Relaxed crystal structures

Al2B5 (P63/mmc), relaxed in r2SCAN:
{"group": "P6_3/mmc", "cell": {"a": 2.934, "c": 16.88}, "sites": [["Al", "4f", "1/3", "2/3", 0.0638], ["B", "2b", 0, 0, 0.25], ["B", "4e", 0, 0, 0.154], ["B", "4f", "1/3", "2/3", 0.1924]]}

Al2B5 (P6/m), relaxed in r2SCAN:
{"group": "P6/m", "cell": {"a": 7.868, "c": 3.344}, "sites": [["Al", "6j", 0.4275, 0.1436, 0], ["B", "1b", 0, 0, 0.5], ["B", "2d", "1/3", "2/3", 0.5], ["B", "6k", 0.2389, 0.1915, 0.5], ["B", "6k", 0.4765, 0.3812, 0.5]]}

Al2B5 (C2/m), relaxed in r2SCAN:
{"group": "C2/m", "cell": {"a": 16.92, "b": 2.997, "c": 5.969, "beta": 124.6}, "sites": [["Al", "4i", 0.0885, 0.5, 0.8153], ["Al", "4i", 0.1966, 0, 0.5968], ["B", "4i", 0.037, 0, 0.4428], ["B", "4i", 0.0721, 0.5, 0.3864], ["B", "4i", 0.1383, 0.5, 0.2491], ["B", "4i", 0.1693, 0, 0.1766], ["B", "4i", 0.2347, 0, 0.0367]]}

Al2B5 (Cmmm), relaxed in r2SCAN:
{"group": "Cmmm", "cell": {"a": 14.947, "b": 5.162, "c": 3.205}, "sites": [["Al", "4g", 0.1923, 0, 0], ["Al", "4g", 0.4054, 0, 0], ["B", "8q", 0.2002, 0.3335, 0.5], ["B", "8q", 0.4009, 0.3335, 0.5], ["B", "4j", 0, 0.3316, 0.5]]}

Al2B5 (P-3m1), relaxed in r2SCAN:
{"group": "P-3m1", "cell": {"a": 5.166, "c": 15.943}, "sites": [["Al", "2d", "1/3", "2/3", -0.0004], ["Al", "2c", 0, 0, 0.1975], ["Al", "2d", "1/3", "2/3", 0.2009], ["Al", "2d", "1/3", "2/3", 0.7961], ["Al", "2c", 0, 0, 0.4014], ["Al", "2d", "1/3", "2/3", 0.4053], ["B", "12j", 0.3331, 0, 0.1005], ["B", "12j", 0.3334, 0, 0.3001], ["B", "6h", 0.3325, 0, 0.5]]}

Al2B5 (C2/m), relaxed in r2SCAN:
{"group": "C2/m", "cell": {"a": 10.298, "b": 6.413, "c": 7.902, "beta": 109.05}, "sites": [["Al", "4i", 0.3413, 0, 0.395], ["Al", "4i", 0.2328, 0, -0.0013], ["Al", "4i", 0.5504, 0, 0.1988], ["Al", "4i", 0.8576, 0, 0.4035], ["B", "8j", 0.216, 0.252, 0.1998], ["B", "8j", 0.5165, 0.2435, 0.4], ["B", "8j", 0.8169, 0.2513, 0.6002], ["B", "8j", 0.1159, 0.2526, 0.8], ["B", "8j", 0.4162, 0.2407, 0.0001]]}

Al2B5 (C2/m), relaxed in r2SCAN:
{"group": "C2/m", "cell": {"a": 10.337, "b": 6.372, "c": 7.886, "beta": 109.07}, "sites": [["Al", "2c", 0, 0, 0.5], ["Al", "2d", 0.5, 0, 0.5], ["Al", "4i", 0.0963, 0, 0.9035], ["Al", "4i", 0.3954, 0, 0.1032], ["Al", "4i", 0.703, 0, 0.31], ["B", "8j", 0.3663, 0.2464, 0.2997], ["B", "8j", 0.6665, 0.2505, 0.4998], ["B", "8j", 0.9663, 0.2466, 0.7002], ["B", "8j", 0.2669, 0.251, 0.8993], ["B", "8j", 0.5669, 0.2459, 0.1003]]}

Mg2B5 (C2/m), relaxed in r2SCAN:
{"group": "C2/m", "cell": {"a": 15.073, "b": 5.252, "c": 4.666, "beta": 130.02}, "sites": [["Mg", "4i", 0.1939, 0, -0.0049], ["Mg", "4i", 0.404, 0, -0.0027], ["B", "8j", 0.1035, 0.3342, 0.5201], ["B", "8j", 0.2976, 0.3332, 0.4883], ["B", "4h", 0, 0.165, 0.5]]}

Mg2B5 (P6/m), relaxed in r2SCAN:
{"group": "P6/m", "cell": {"a": 8.032, "c": 3.555}, "sites": [["Mg", "6j", 0.4284, 0.143, 0], ["B", "1b", 0, 0, 0.5], ["B", "2d", "1/3", "2/3", 0.5], ["B", "6k", 0.2364, 0.1899, 0.5], ["B", "6k", 0.4756, 0.3803, 0.5]]}

Al2B5 (Cmcm), relaxed in r2SCAN:
{"group": "Cmcm", "cell": {"a": 5.167, "b": 14.9, "c": 6.384}, "sites": [["Al", "4c", 0, 0.296, 0.25], ["Al", "4c", 0, 0.9053, 0.25], ["Al", "4c", 0, 0.5044, 0.25], ["Al", "4c", 0, 0.6968, 0.25], ["B", "16h", 0.333, 0.1001, -0.0021], ["B", "16h", 0.3338, 0.3003, -0.0005], ["B", "8e", 0.1671, 0, 0]]}

Al2B5 (P21/m), relaxed in r2SCAN:
{"group": "P2_1/m", "cell": {"a": 6.751, "b": 5.17, "c": 7.054, "beta": 92.93}, "sites": [["Al", "2e", 0.0069, 0.25, 0.2646], ["Al", "2e", 0.1885, 0.25, 0.8439], ["Al", "2e", 0.4002, 0.25, 0.4507], ["Al", "2e", 0.6053, 0.25, 0.0447], ["B", "4f", 0.0996, 0.0841, 0.5527], ["B", "4f", 0.0994, 0.5832, 0.0523], ["B", "4f", 0.3003, 0.584, 0.6499], ["B", "4f", 0.3009, 0.084, 0.1475], ["B", "4f", 0.4985, 0.0834, 0.7536]]}
